Relaxed crystal structures

Al5O8 (P63mc), relaxed in r2SCAN:
{"group": "P6_3mc", "cell": {"a": 5.541, "c": 8.939}, "sites": [["Al", "2b", "1/3", "2/3", 0], ["Al", "2b", "1/3", "2/3", 0.4127], ["Al", "6c", 0.1617, 0.8383, 0.688], ["O", "2a", 0, 0, 0.087], ["O", "2b", "1/3", "2/3", 0.7978], ["O", "6c", 0.1714, 0.8286, 0.2995], ["O", "6c", 0.4876, 0.5124, 0.5585]]}

Al12O17 (R3m), relaxed in r2SCAN:
{"group": "R3m", "cell": {"a": 5.595, "c": 34.423}, "sites": [["Al", "3a", 0, 0, 0], ["Al", "3a", 0, 0, 0.3499], ["Al", "3a", 0, 0, 0.6505], ["Al", "3a", 0, 0, 0.4495], ["Al", "3a", 0, 0, 0.5476], ["Al", "9b", 0.8314, 0.1686, 0.0703], ["Al", "9b", 0.166, 0.834, 0.9302], ["Al", "3a", 0, 0, 0.1854], ["O", "9b", 0.1569, 0.8431, 0.0306], ["O", "9b", 0.8418, 0.1582, 0.9655], ["O", "3a", 0, 0, 0.2955], ["O", "3a", 0, 0, 0.7022], ["O", "3a", 0, 0, 0.0909], ["O", "3a", 0, 0, 0.9066], ["O", "9b", 0.1607, 0.8393, 0.2351], ["O", "9b", 0.8325, 0.1675, 0.7604], ["O", "3a", 0, 0, 0.499]]}

Al12O17 (Cm), relaxed in r2SCAN:
{"group": "Cm", "cell": {"a": 9.716, "b": 5.595, "c": 11.808, "beta": 104.95}, "sites": [["Al", "2a", 0, 0, 0], ["Al", "2a", 0.3487, 0, 0.049], ["Al", "2a", 0.6501, 0, 0.9508], ["Al", "2a", 0.4433, 0, 0.348], ["Al", "2a", 0.5604, 0, 0.6479], ["Al", "2a", 0.8987, 0, 0.2113], ["Al", "4b", 0.1508, 0.2528, 0.2116], ["Al", "2a", 0.0982, 0, 0.7858], ["Al", "4b", 0.8483, 0.2487, 0.7906], ["Al", "2a", 0.2711, 0, 0.5307], ["O", "2a", 0.1865, 0, 0.0936], ["O", "4b", 0.9518, 0.2363, 0.0952], ["O", "2a", 0.8107, 0, 0.9006], ["O", "4b", 0.0444, 0.2378, 0.8976], ["O", "2a", 0.2978, 0, 0.8872], ["O", "2a", 0.7, 0, 0.1087], ["O", "2a", 0.0867, 0, 0.2748], ["O", "2a", 0.9092, 0, 0.7188], ["O", "2a", 0.3996, 0, 0.7025], ["O", "4b", 0.1594, 0.2499, 0.7118], ["O", "2a", 0.5916, 0, 0.2878], ["O", "4b", 0.8398, 0.2506, 0.2841], ["O", "2a", 0.4585, 0, 0.5017]]}

Al2O3 (R-3m), relaxed in r2SCAN:
{"group": "R-3m", "cell": {"a": 3.002, "c": 20.845}, "sites": [["Al", "6c", 0, 0, 0.0799], ["O", "3a", 0, 0, 0], ["O", "6c", 0, 0, 0.2264]]}

Al5O6 (C2/m), relaxed in r2SCAN:
{"group": "C2/m", "cell": {"a": 31.85, "b": 2.857, "c": 5.551, "beta": 94.89}, "sites": [["Al", "4i", 0.5003, 0, 0.247], ["Al", "4i", 0.1033, 0, 0.052], ["Al", "4i", 0.6239, 0, 0.5606], ["Al", "4i", 0.6926, 0, 0.0946], ["Al", "4i", 0.2158, 0, 0.6173], ["O", "4i", 0.597, 0, 0.8277], ["O", "4i", 0.5961, 0, 0.2692], ["O", "4i", 0.1563, 0, 0.5731], ["O", "4i", 0.1612, 0, 0.0851], ["O", "4i", 0.7183, 0, 0.8306], ["O", "4i", 0.7219, 0, 0.3818]]}

Al5O6 (P21/m), relaxed in r2SCAN:
{"group": "P2_1/m", "cell": {"a": 14.751, "b": 2.898, "c": 5.56, "beta": 93.3}, "sites": [["Al", "2e", 0.0305, 0.75, 0.3236], ["Al", "2e", 0.1789, 0.25, 0.5921], ["Al", "2e", 0.2352, 0.75, 0.0843], ["Al", "2e", 0.374, 0.75, 0.6042], ["Al", "2e", 0.4291, 0.25, 0.1291], ["O", "2e", 0.1672, 0.75, 0.3421], ["O", "2e", 0.1784, 0.75, 0.8002], ["O", "2e", 0.3019, 0.25, 0.0957], ["O", "2e", 0.3068, 0.25, 0.5933], ["O", "2e", 0.4323, 0.75, 0.3389], ["O", "2e", 0.4392, 0.75, 0.8863]]}

Al7O9 (C2/m), relaxed in r2SCAN:
{"group": "C2/m", "cell": {"a": 40.91, "b": 2.902, "c": 5.582, "beta": 91.61}, "sites": [["Al", "4i", 0.239, 0, 0.318], ["Al", "4i", 0.6857, 0, 0.5526], ["Al", "4i", 0.1656, 0, 0.0317], ["Al", "4i", 0.1155, 0, 0.5201], ["Al", "4i", 0.5958, 0, 0.0324], ["Al", "4i", 0.0445, 0, 0.7457], ["Al", "4i", 0.5252, 0, 0.2548], ["O", "4i", 0.1899, 0, 0.3052], ["O", "4i", 0.1858, 0, 0.7602], ["O", "4i", 0.6416, 0, 0.0281], ["O", "4i", 0.6397, 0, 0.5244], ["O", "4i", 0.0947, 0, 0.2417], ["O", "4i", 0.0922, 0, 0.7871], ["O", "4i", 0.5452, 0, 0.5362], ["O", "4i", 0.5488, 0, 0.9886], ["O", "4i", 0.0012, 0, 0.2406]]}

Al7O9 (P21/m), relaxed in r2SCAN:
{"group": "P2_1/m", "cell": {"a": 41.603, "b": 2.883, "c": 5.585, "beta": 89.97}, "sites": [["Al", "2e", 0.0254, 0.75, 0.8773], ["Al", "2e", 0.0241, 0.75, 0.372], ["Al", "2e", 0.1119, 0.25, 0.1172], ["Al", "2e", 0.1268, 0.75, 0.6152], ["Al", "2e", 0.1794, 0.75, 0.1153], ["Al", "2e", 0.1967, 0.25, 0.6283], ["Al", "2e", 0.2482, 0.75, 0.3591], ["Al", "2e", 0.2669, 0.25, 0.8696], ["Al", "2e", 0.3169, 0.25, 0.3706], ["Al", "2e", 0.3358, 0.75, 0.883], ["Al", "2e", 0.3867, 0.25, 0.6106], ["Al", "2e", 0.4057, 0.75, 0.1228], ["Al", "2e", 0.4555, 0.75, 0.624], ["Al", "2e", 0.4745, 0.25, 0.1363], ["O", "2e", 0.1069, 0.75, 0.8976], ["O", "2e", 0.1061, 0.75, 0.3357], ["O", "2e", 0.1513, 0.25, 0.6116], ["O", "2e", 0.1559, 0.25, 0.122], ["O", "2e", 0.1984, 0.75, 0.8376], ["O", "2e", 0.2014, 0.75, 0.3886], ["O", "2e", 0.2471, 0.25, 0.1465], ["O", "2e", 0.2439, 0.25, 0.5987], ["O", "2e", 0.2908, 0.75, 0.8608], ["O", "2e", 0.2931, 0.75, 0.3796], ["O", "2e", 0.3366, 0.25, 0.0939], ["O", "2e", 0.3401, 0.25, 0.6408], ["O", "2e", 0.386, 0.75, 0.3995], ["O", "2e", 0.3825, 0.75, 0.8528], ["O", "2e", 0.4296, 0.25, 0.1135], ["O", "2e", 0.4317, 0.25, 0.6332], ["O", "2e", 0.4752, 0.75, 0.3473], ["O", "2e", 0.4788, 0.75, 0.8939]]}

Al7O9 (P-3), relaxed in r2SCAN:
{"group": "P-3", "cell": {"a": 4.765, "c": 15.395}, "sites": [["Al", "2c", 0, 0, 0.125], ["Al", "2c", 0, 0, 0.2969], ["Al", "2d", "1/3", "2/3", 0.0158], ["Al", "2d", "1/3", "2/3", 0.266], ["Al", "2d", "1/3", "2/3", 0.8438], ["Al", "2d", "1/3", "2/3", 0.5969], ["Al", "2d", "1/3", "2/3", 0.4419], ["O", "6g", 0.3603, 0.3332, 0.0703], ["O", "6g", 0.3069, 0.0003, 0.211], ["O", "6g", 0.029, 0.6704, 0.3515]]}
